Relaxed structures: Pm-3m LaAlO3(110) on I-42d CuGaS2(101)

3 cells of LaAlO3(110) on 2 of CuGaS2(101), with [1-10] along [010]; the film is strained by +3.6% and −0.6% in the plane and −0.8% along its normal. The learned potential PET-MAD placed the film on the substrate, for up to three pairs of terminations. DFT then relaxed up to 6 Å on each side of the interface, with the rest of the substrate held and the rest of the film rigid, and the same atoms of each slab alone.

The interface (21 Al, 20 Cu, 20 Ga, 21 La, 63 O and 40 S atoms), relaxed in r2SCAN+rVV10:
185
Lattice="5.3055 0 0 0 11.7306 0 0 0 56" pbc="T T F"
S 3.659 1.563 7.137
S 1.006 7.428 7.137
Cu 5.232 0.267 7.692
Cu 2.58 6.132 7.692
Cu 5.001 2.854 8.344
Cu 2.348 8.719 8.344
S 4.074 4.95 8.644
S 1.421 10.816 8.644
Ga 2.738 0.956 9.095
Ga 0.085 6.821 9.095
S 1.361 2.685 9.8
S 4.013 8.55 9.8
Ga 2.645 4.486 10.389
Ga 5.298 10.351 10.389
S 3.971 0.38 10.974
S 1.318 6.245 10.974
Cu 0.001 2.138 11.551
Cu 2.654 8.004 11.551
S 3.982 3.899 12.151
S 1.329 9.764 12.151
Cu 0 5.665 12.742
Cu 2.653 11.53 12.742
S 1.326 1.565 13.331
S 3.979 7.43 13.331
Ga 2.653 3.332 13.925
Ga 0 9.197 13.925
S 1.324 5.098 14.517
S 3.977 10.964 14.517
Ga 0 0.999 15.108
Ga 2.653 6.865 15.108
S 3.979 2.767 15.702
S 1.326 8.632 15.702
Cu 0 4.532 16.291
Cu 2.653 10.397 16.291
S 1.329 0.433 16.883
S 3.982 6.298 16.883
Cu 2.653 2.199 17.474
Cu 0 8.065 17.474
S 1.326 3.964 18.063
S 3.979 9.83 18.063
Ga 2.653 5.732 18.657
Ga 0 11.597 18.657
S 3.977 1.633 19.248
S 1.324 7.498 19.248
Ga 0 3.399 19.84
Ga 2.653 9.264 19.84
S 3.979 5.166 20.434
S 1.326 11.032 20.434
Cu 2.653 1.066 21.023
Cu 0 6.931 21.023
S 1.329 2.832 21.614
S 3.982 8.698 21.614
Cu 2.653 4.599 22.206
Cu 0 10.464 22.206
S 3.979 0.499 22.795
S 1.326 6.364 22.795
Ga 0 2.266 23.389
Ga 2.653 8.131 23.389
S 3.977 4.032 23.98
S 1.324 9.898 23.98
Ga 5.291 5.813 24.555
Ga 2.683 11.646 24.589
S 1.314 1.661 25.157
S 3.973 7.565 25.18
Cu 2.544 3.484 25.669
Cu 0.017 9.317 25.773
S 1.311 5.272 26.337
S 4 11.078 26.377
Cu 0.084 1.07 27.014
Cu 2.681 6.995 26.974
S 4.027 2.904 27.295
S 1.332 8.732 27.557
Ga 5.178 4.722 28.014
Ga 2.649 10.525 28.164
S 1.501 0.64 28.78
S 3.837 6.353 28.836
Ga 2.782 2.52 29.078
Ga 0.073 7.993 29.316
S 1.027 3.783 29.702
S 4.045 9.849 29.822
O 0.922 7.109 30.736
O 3.492 2.727 30.811
O 1.323 10.549 31.133
La 2.297 0.78 31.902
O 5.061 0.89 32.038
Al 4.913 2.821 31.986
La 2.404 4.789 31.976
La 2.334 8.758 32.017
O 4.953 4.846 32.055
Al 5.108 6.777 32.144
Al 5.114 10.64 32.098
O 4.907 8.704 32.301
O 1.185 2.879 33.025
O 3.558 6.682 33.122
O 3.517 10.773 33.116
O 3.814 2.873 33.442
O 0.996 6.717 33.443
O 0.838 10.676 33.62
O 2.336 0.917 34.644
La 4.998 0.905 34.634
Al 2.376 2.84 34.619
O 2.356 4.783 34.642
La 5.022 4.777 34.645
Al 2.382 6.743 34.645
O 2.441 8.715 34.638
La 5.047 8.724 34.712
Al 2.36 10.693 34.66
O 0.943 2.856 35.85
O 3.777 6.718 35.889
O 3.808 10.703 35.869
O 3.604 2.851 36.049
O 1.129 6.785 36.037
O 1.187 10.637 36.113
La 2.378 0.893 37.301
O 5.03 0.893 37.301
Al 5.03 2.848 37.301
La 2.378 4.803 37.301
O 5.03 4.803 37.301
Al 5.03 6.758 37.301
La 2.378 8.713 37.301
O 5.03 8.713 37.301
Al 5.03 10.668 37.301
O 1.051 2.848 38.625
O 3.704 2.848 38.625
O 1.051 6.758 38.625
O 3.704 6.758 38.625
O 1.051 10.668 38.625
O 3.704 10.668 38.625
O 2.378 0.893 39.95
La 5.03 0.893 39.95
Al 2.378 2.848 39.95
O 2.378 4.803 39.95
La 5.03 4.803 39.95
Al 2.378 6.758 39.95
O 2.378 8.713 39.95
La 5.03 8.713 39.95
Al 2.378 10.668 39.95
O 1.051 2.848 41.274
O 3.704 2.848 41.274
O 1.051 6.758 41.274
O 3.704 6.758 41.274
O 1.051 10.668 41.274
O 3.704 10.668 41.274
La 2.378 0.893 42.598
O 5.03 0.893 42.598
Al 5.03 2.848 42.598
La 2.378 4.803 42.598
O 5.03 4.803 42.598
Al 5.03 6.758 42.598
La 2.378 8.713 42.598
O 5.03 8.713 42.598
Al 5.03 10.668 42.598
O 1.15 2.845 43.819
O 1.15 6.755 43.819
O 1.15 10.665 43.819
O 3.783 2.847 44.007
O 3.783 6.757 44.007
O 3.783 10.667 44.007
La 5.001 0.898 45.224
La 5.001 4.808 45.224
La 5.001 8.718 45.224
O 2.394 0.892 45.254
Al 2.374 2.848 45.254
O 2.394 4.802 45.254
Al 2.374 6.758 45.254
O 2.394 8.712 45.254
Al 2.374 10.668 45.254
O 0.894 2.845 46.343
O 0.894 6.755 46.343
O 0.894 10.665 46.343
O 3.57 2.846 46.782
O 3.57 6.756 46.782
O 3.57 10.666 46.782
Al 5.149 2.85 47.794
Al 5.149 6.76 47.794
Al 5.149 10.67 47.794
O 4.92 0.891 47.901
O 4.92 4.801 47.901
O 4.92 8.712 47.901
La 2.254 0.898 47.963
La 2.254 4.808 47.963
La 2.254 8.718 47.963
O 1.305 2.848 48.892
O 1.305 6.758 48.892
O 1.305 10.668 48.892

The strained slab of Pm-3m LaAlO3(110) alone (21 Al, 21 La and 63 O atoms), relaxed in r2SCAN+rVV10:
105
Lattice="5.3055 0 0 0 11.7306 0 0 0 32" pbc="T T F"
O 3.396 2.849 7.053
O 1.339 6.765 7.054
O 1.339 10.664 7.055
La 2.369 0.902 7.954
La 2.369 4.796 7.954
La 2.309 8.714 7.953
O 4.896 8.715 8.045
O 5.054 0.906 8.059
Al 4.833 2.849 8.148
O 5.053 4.792 8.059
Al 5.204 6.75 8.147
Al 5.204 10.679 8.147
O 1.189 2.85 9.084
O 3.581 6.674 9.113
O 3.581 10.756 9.113
O 3.874 2.849 9.648
O 0.9 6.828 9.62
O 0.9 10.602 9.62
O 2.337 0.897 10.675
La 5.029 0.89 10.71
Al 2.372 2.849 10.693
O 2.338 4.802 10.675
La 5.029 4.809 10.71
Al 2.393 6.758 10.683
O 2.502 8.715 10.664
La 5.043 8.715 10.733
Al 2.393 10.672 10.684
O 0.926 2.85 11.894
O 3.817 6.716 11.914
O 3.817 10.714 11.914
O 1.185 6.801 12.135
O 1.185 10.628 12.135
O 3.561 2.849 12.155
La 2.387 0.894 13.353
O 5.04 0.894 13.353
Al 5.04 2.849 13.353
La 2.387 4.804 13.353
O 5.04 4.804 13.353
Al 5.04 6.76 13.353
La 2.387 8.715 13.353
O 5.04 8.715 13.353
Al 5.04 10.67 13.353
O 1.061 2.849 14.677
O 3.713 2.849 14.677
O 1.061 6.76 14.677
O 3.713 6.76 14.677
O 1.061 10.67 14.677
O 3.713 10.67 14.677
O 2.387 0.894 16.002
La 5.04 0.894 16.002
Al 2.387 2.849 16.002
O 2.387 4.804 16.002
La 5.04 4.804 16.002
Al 2.387 6.76 16.002
O 2.387 8.715 16.002
La 5.04 8.715 16.002
Al 2.387 10.67 16.002
O 1.061 2.849 17.326
O 3.713 2.849 17.326
O 1.061 6.76 17.326
O 3.713 6.76 17.326
O 1.061 10.67 17.326
O 3.713 10.67 17.326
La 2.387 0.894 18.65
O 5.04 0.894 18.65
Al 5.04 2.849 18.65
La 2.387 4.804 18.65
O 5.04 4.804 18.65
Al 5.04 6.76 18.65
La 2.387 8.715 18.65
O 5.04 8.715 18.65
Al 5.04 10.67 18.65
O 1.16 2.846 19.871
O 1.16 6.757 19.871
O 1.16 10.667 19.871
O 3.793 2.848 20.059
O 3.793 6.758 20.059
O 3.793 10.669 20.059
O 2.404 0.893 21.306
La 5.01 0.899 21.276
Al 2.384 2.849 21.306
O 2.404 4.803 21.306
La 5.01 4.809 21.276
Al 2.384 6.759 21.306
O 2.404 8.713 21.306
La 5.01 8.72 21.276
Al 2.384 10.669 21.306
O 0.903 2.847 22.395
O 0.903 6.757 22.395
O 0.903 10.667 22.395
O 3.58 2.847 22.834
O 3.58 6.757 22.834
O 3.58 10.668 22.834
Al 5.159 2.851 23.846
Al 5.159 6.761 23.846
Al 5.159 10.671 23.846
La 2.264 0.899 24.015
O 4.929 0.893 23.953
La 2.264 4.809 24.015
O 4.929 4.803 23.953
La 2.264 8.719 24.015
O 4.929 8.713 23.953
O 1.314 2.849 24.944
O 1.314 6.759 24.944
O 1.314 10.669 24.944

The interface (21 Al, 20 Cu, 20 Ga, 21 La, 63 O and 40 S atoms), relaxed in r2SCAN+rVV10:
185
Lattice="5.3055 0 0 0 11.7306 0 0 0 56" pbc="T T F"
S 3.98 5.031 6.867
S 1.327 10.896 6.867
S 1.266 2.735 7.854
S 3.919 8.601 7.854
Ga 2.272 0.771 7.993
Ga 4.925 6.636 7.993
Ga 2.645 4.394 8.547
Ga 5.298 10.259 8.547
S 4.054 0.371 9.275
S 1.401 6.236 9.275
Cu 0.099 2.175 9.735
Cu 2.752 8.04 9.735
S 3.967 3.873 10.377
S 1.314 9.738 10.377
Cu 5.272 5.646 10.958
Cu 2.62 11.511 10.958
S 1.327 1.569 11.57
S 3.98 7.435 11.57
Ga 2.653 3.332 12.159
Ga 0 9.197 12.159
S 1.324 5.098 12.75
S 3.977 10.964 12.75
Ga 0 0.999 13.342
Ga 2.653 6.865 13.342
S 3.979 2.767 13.936
S 1.326 8.632 13.936
Cu 0 4.532 14.525
Cu 2.653 10.397 14.525
S 1.329 0.433 15.116
S 3.982 6.298 15.116
Cu 2.653 2.199 15.708
Cu 0 8.065 15.708
S 1.326 3.964 16.297
S 3.979 9.83 16.297
Ga 2.653 5.732 16.891
Ga 0 11.597 16.891
S 3.977 1.633 17.482
S 1.324 7.498 17.482
Ga 0 3.399 18.074
Ga 2.653 9.264 18.074
S 3.979 5.166 18.667
S 1.326 11.032 18.667
Cu 2.653 1.066 19.257
Cu 0 6.931 19.257
S 1.329 2.832 19.848
S 3.982 8.698 19.848
Cu 2.653 4.599 20.44
Cu 0 10.464 20.44
S 3.979 0.499 21.029
S 1.326 6.364 21.029
Ga 0 2.266 21.623
Ga 2.653 8.131 21.623
S 3.977 4.032 22.214
S 1.324 9.898 22.214
Ga 0 5.798 22.806
Ga 2.653 11.664 22.806
S 1.326 1.701 23.399
S 3.979 7.566 23.399
Cu 2.653 3.466 23.989
Cu 0 9.331 23.989
S 1.352 5.245 24.572
S 3.981 11.082 24.582
Cu 5.299 1.11 25.16
Cu 2.679 7.009 25.201
S 3.983 2.905 25.696
S 1.346 8.761 25.783
Ga 5.3 4.651 26.311
Ga 2.693 10.498 26.389
S 1.341 0.551 26.904
S 4.085 6.473 26.924
Ga 2.629 2.375 27.463
Ga 0.175 8.186 27.672
S 1.304 4.15 28.126
S 4.039 9.917 28.188
Cu 5.006 0.193 28.321
Cu 2.482 6.079 28.357
S 3.792 1.794 29.208
Cu 3.271 8.327 29.524
Cu 5.059 3.67 29.569
S 1.247 7.498 29.563
O 4.208 4.168 31.22
O 4.105 8.004 31.265
O 4.135 0.073 31.378
La 3.132 2.081 32.108
La 3.091 6.061 32.2
O 0.448 2.116 32.27
Al 0.286 7.997 32.339
O 0.528 9.942 32.324
La 3.097 9.959 32.257
Al 0.273 0.144 32.423
Al 0.285 4.1 32.404
O 0.444 6.036 32.372
O 1.878 4.061 33.338
O 1.885 0.211 33.358
O 1.842 7.963 33.39
O 4.513 4.051 33.812
O 4.498 8.019 33.783
O 4.562 0.161 33.895
Al 3.038 0.183 34.935
La 0.404 2.126 34.945
O 3.01 2.122 34.941
Al 3.041 4.066 34.91
La 0.388 6.047 34.944
O 3.027 6.03 34.884
Al 3.035 7.984 34.908
O 2.988 9.947 34.913
La 0.392 9.923 34.966
O 1.616 4.094 36.146
O 1.599 0.165 36.151
O 1.635 7.974 36.169
O 4.275 7.99 36.33
O 4.228 0.157 36.387
O 4.256 4.086 36.351
Al 0.378 0.167 37.583
O 0.378 2.123 37.583
La 3.03 2.123 37.583
Al 0.378 4.078 37.583
O 0.378 6.033 37.583
La 3.03 6.033 37.583
Al 0.378 7.988 37.583
O 0.378 9.943 37.583
La 3.03 9.943 37.583
O 1.704 0.167 38.908
O 4.357 0.167 38.908
O 1.704 4.078 38.908
O 4.357 4.078 38.908
O 1.704 7.988 38.908
O 4.357 7.988 38.908
Al 3.03 0.167 40.232
La 0.378 2.123 40.232
O 3.03 2.123 40.232
Al 3.03 4.078 40.232
La 0.378 6.033 40.232
O 3.03 6.033 40.232
Al 3.03 7.988 40.232
La 0.378 9.943 40.232
O 3.03 9.943 40.232
O 1.704 0.167 41.556
O 4.357 0.167 41.556
O 1.704 4.078 41.556
O 4.357 4.078 41.556
O 1.704 7.988 41.556
O 4.357 7.988 41.556
Al 0.378 0.167 42.881
O 0.378 2.123 42.881
La 3.03 2.123 42.881
Al 0.378 4.078 42.881
O 0.378 6.033 42.881
La 3.03 6.033 42.881
Al 0.378 7.988 42.881
O 0.378 9.943 42.881
La 3.03 9.943 42.881
O 4.258 0.165 44.101
O 4.258 4.075 44.101
O 4.258 7.985 44.101
O 1.625 0.166 44.29
O 1.625 4.077 44.29
O 1.625 7.987 44.29
Al 3.034 0.167 45.536
La 0.407 2.127 45.507
O 3.014 2.121 45.537
Al 3.034 4.077 45.536
La 0.407 6.038 45.507
O 3.014 6.032 45.537
Al 3.034 7.987 45.536
La 0.407 9.948 45.507
O 3.014 9.942 45.537
O 4.514 0.165 46.625
O 4.514 4.075 46.625
O 4.514 7.985 46.625
O 1.837 0.165 47.065
O 1.837 4.075 47.065
O 1.837 7.986 47.065
Al 0.259 0.169 48.077
Al 0.259 4.079 48.077
Al 0.259 7.99 48.077
O 0.488 2.121 48.184
La 3.154 2.127 48.246
O 0.488 6.031 48.184
La 3.154 6.037 48.246
O 0.488 9.941 48.184
La 3.154 9.948 48.246
O 4.103 0.167 49.175
O 4.103 4.077 49.175
O 4.103 7.988 49.175
